Relaxed surfaces of Zr6MgN8 (Fm-3m)

Miller indices refer to the conventional cell with roughly a = 9.1 Å. A slab's termination, or an adsorbate's site, needn't be the most stable one. Unless it was free, the lattice is the bulk crystal's, which may come from another functional.

A (100) slab (2 Mg, 16 N and 12 Zr atoms), relaxed in RPBE with the first 15 atoms held:
30
Lattice="6.4388 0 0 0 6.4388 0 0 0 21.8931" pbc="T T F"
N 0 0 9.713
N 3.219 0 9.776
Zr 1.61 1.61 9.776
Zr 4.829 1.61 9.776
N 0 3.219 9.776
N 3.219 3.219 9.84
Zr 1.61 4.829 9.776
Zr 4.829 4.829 9.776
Zr 3.219 0 12.053
N 1.655 1.655 12.053
N 4.784 1.655 12.053
Zr 0 3.219 12.053
Mg 3.219 3.219 12.053
N 1.655 4.784 12.053
N 4.784 4.784 12.053
Zr 3.219 0 7.535
Zr 0 3.219 7.535
Mg 0 0 7.57
N 1.543 1.543 7.62
N 4.896 1.543 7.62
N 1.543 4.896 7.62
N 4.896 4.896 7.62
Zr 1.591 1.591 14.171
Zr 4.848 1.591 14.171
Zr 1.591 4.848 14.171
Zr 4.848 4.848 14.171
N 3.219 0 14.317
N 0 3.219 14.317
N 3.219 3.219 14.418
N 0 0 14.532

A (100) slab (2 Mg, 16 N and 12 Zr atoms), relaxed in RPBE with the first 15 atoms held:
30
Lattice="6.4388 0 0 0 6.4388 0 0 0 21.8931" pbc="T T F"
Mg 0 0 6.32
Zr 3.219 0 6.285
Zr 0 3.219 6.285
N 1.543 1.543 6.37
N 4.896 1.543 6.37
N 1.543 4.896 6.37
N 4.896 4.896 6.37
N 0 0 8.463
N 3.219 0 8.526
Zr 1.61 1.61 8.526
Zr 4.829 1.61 8.526
N 0 3.219 8.526
Zr 1.61 4.829 8.526
Zr 4.829 4.829 8.526
N 3.219 3.219 8.59
Mg 3.219 3.219 10.808
Zr 3.219 0 10.857
N 1.658 1.658 10.936
N 4.78 1.658 10.936
Zr 0 3.219 10.857
N 1.658 4.78 10.936
N 4.78 4.78 10.936
Zr 1.595 1.595 13.017
Zr 4.844 1.595 13.017
Zr 1.595 4.844 13.017
Zr 4.844 4.844 13.017
N 3.219 0 13.125
N 0 3.219 13.125
N 3.219 3.219 13.298
N 0 0 13.397

A (100) slab (2 Mg, 16 N and 12 Zr atoms), relaxed in RPBE with the first 15 atoms held:
30
Lattice="6.4388 0 0 0 6.4388 0 0 0 21.8931" pbc="T T F"
N 0 0 6.111
N 3.219 3.219 6.225
N 3.219 0 6.326
N 0 3.219 6.326
Zr 1.591 1.591 6.472
Zr 4.848 1.591 6.472
Zr 1.591 4.848 6.472
Zr 4.848 4.848 6.472
Zr 3.219 0 8.59
N 1.655 1.655 8.59
N 4.784 1.655 8.59
Zr 0 3.219 8.59
Mg 3.219 3.219 8.59
N 1.655 4.784 8.59
N 4.784 4.784 8.59
N 3.219 3.219 10.767
N 0 0 10.873
N 3.219 0 11.006
Zr 1.608 1.608 10.963
Zr 4.83 1.608 10.963
N 0 3.219 11.006
Zr 1.608 4.83 10.963
Zr 4.83 4.83 10.963
Mg 0 0 13.115
N 1.539 1.539 13.092
N 4.899 1.539 13.092
N 1.539 4.899 13.092
N 4.899 4.899 13.092
Zr 3.219 0 13.191
Zr 0 3.219 13.191

A (100) slab with H added as an adsorbate (1 H, 2 Mg, 16 N and 12 Zr atoms), relaxed in RPBE with the first 15 atoms held:
31
Lattice="6.4388 0 0 0 6.4388 0 0 0 21.8931" pbc="T T F"
N 0 0 6.111
N 3.219 3.219 6.225
N 3.219 0 6.326
N 0 3.219 6.326
Zr 1.591 1.591 6.472
Zr 4.848 1.591 6.472
Zr 1.591 4.848 6.472
Zr 4.848 4.848 6.472
Zr 3.219 0 8.59
N 1.655 1.655 8.59
N 4.784 1.655 8.59
Zr 0 3.219 8.59
Mg 3.219 3.219 8.59
N 1.655 4.784 8.59
N 4.784 4.784 8.59
N 3.213 3.213 10.78
N 0.028 0.028 10.91
Zr 1.6 1.6 10.858
Zr 4.819 1.62 10.923
Zr 1.62 4.819 10.923
Zr 4.854 4.854 10.85
N 6.429 3.225 10.975
N 3.225 6.429 10.975
Mg 0.042 0.042 13.144
N 4.962 1.608 13.106
N 4.919 4.919 13.116
N 1.608 4.962 13.105
N 1.6 1.601 13.204
Zr 6.248 3.235 13.163
Zr 3.235 6.248 13.163
H 2.301 2.3 13.495

A (100) slab (2 Mg, 16 N and 12 Zr atoms), relaxed in RPBE with the first 15 atoms held:
30
Lattice="6.4388 0 0 0 6.4388 0 0 0 21.8931" pbc="T T F"
N 0 0 6.111
N 3.219 3.219 6.225
N 3.219 0 6.326
N 0 3.219 6.326
Zr 1.591 1.591 6.472
Zr 4.848 1.591 6.472
Zr 1.591 4.848 6.472
Zr 4.848 4.848 6.472
Zr 3.219 0 8.59
N 1.655 1.655 8.59
N 4.784 1.655 8.59
Zr 0 3.219 8.59
Mg 3.219 3.219 8.59
N 1.655 4.784 8.59
N 4.784 4.784 8.59
N 3.225 3.225 10.77
N 0.005 0.004 10.877
N 3.221 0 11
Zr 1.611 1.611 10.966
Zr 4.829 1.612 10.952
N 0 3.221 11
Zr 1.611 4.829 10.952
Zr 4.836 4.836 10.968
Mg 0.007 0.007 13.108
N 1.556 1.557 13.088
N 4.966 1.609 13.089
N 4.922 4.922 13.099
N 1.609 4.966 13.088
Zr 6.374 3.151 13.198
Zr 3.151 6.374 13.198
